Relaxed structures from a DFT study of AlI adsorbed on Al/Ni-terminated NiAl(110)

They can include metastable forms and reference structures, such as a clean host or a free molecule. Learned potentials proposed many of the starting structures, and made any amorphous part.

A slab (Al33INi32), relaxed in rev-vdW-DF2 with the first 32 atoms held:
66
Lattice="9.9787 0 0 -3.3262 9.408 0 0 0 22.5" pbc="T T F"
Ni 0 0 6
Al 2.495 0 6
Ni 4.989 0 6
Al 7.484 0 6
Al -0.832 2.352 6
Ni 1.663 2.352 6
Al 4.158 2.352 6
Ni 6.652 2.352 6
Ni -1.663 4.704 6
Al 0.832 4.704 6
Ni 3.326 4.704 6
Al 5.821 4.704 6
Al -2.495 7.056 6
Ni 0 7.056 6
Al 2.495 7.056 6
Ni 4.989 7.056 6
Al 0.832 1.176 8.037
Ni 3.326 1.176 8.037
Al 5.821 1.176 8.037
Ni 8.316 1.176 8.037
Ni 0 3.528 8.037
Al 2.495 3.528 8.037
Ni 4.989 3.528 8.037
Al 7.484 3.528 8.037
Al -0.832 5.88 8.037
Ni 1.663 5.88 8.037
Al 4.158 5.88 8.037
Ni 6.653 5.88 8.037
Ni -1.663 8.232 8.037
Al 0.832 8.232 8.037
Ni 3.326 8.232 8.037
Al 5.821 8.232 8.037
Ni 4.997 0.002 10.038
Ni 9.97 0.011 10.044
Ni 6.666 2.347 10.045
Ni 1.65 2.357 10.044
Al 4.158 2.352 10.047
Ni -1.654 4.693 10.044
Ni 3.319 4.703 10.038
Ni 0.001 7.049 10.038
Al -2.495 7.056 10.047
Ni 4.988 7.064 10.038
Al -0.832 2.352 10.058
Al 0.833 4.706 10.068
Al 5.813 4.71 10.053
Al 2.495 7.056 10.069
Al -0.824 9.402 10.053
Al 4.156 9.406 10.07
Ni 3.362 1.178 11.972
Ni 8.325 1.19 12.046
Ni -0.009 3.515 12.044
Ni 4.954 3.527 11.972
Ni 1.664 5.882 11.995
Ni 6.642 5.914 11.972
Ni -1.653 8.198 11.971
Ni 3.325 8.23 11.995
Al 0.905 1.124 12.117
Al 7.41 3.581 12.117
Al 5.834 1.183 12.18
Al 2.482 3.521 12.18
Al -0.834 5.866 12.18
Al 4.151 5.885 12.172
Al 0.838 8.227 12.172
Al 5.823 8.247 12.18
Al -0.831 2.354 13.917
I -0.827 2.36 16.399
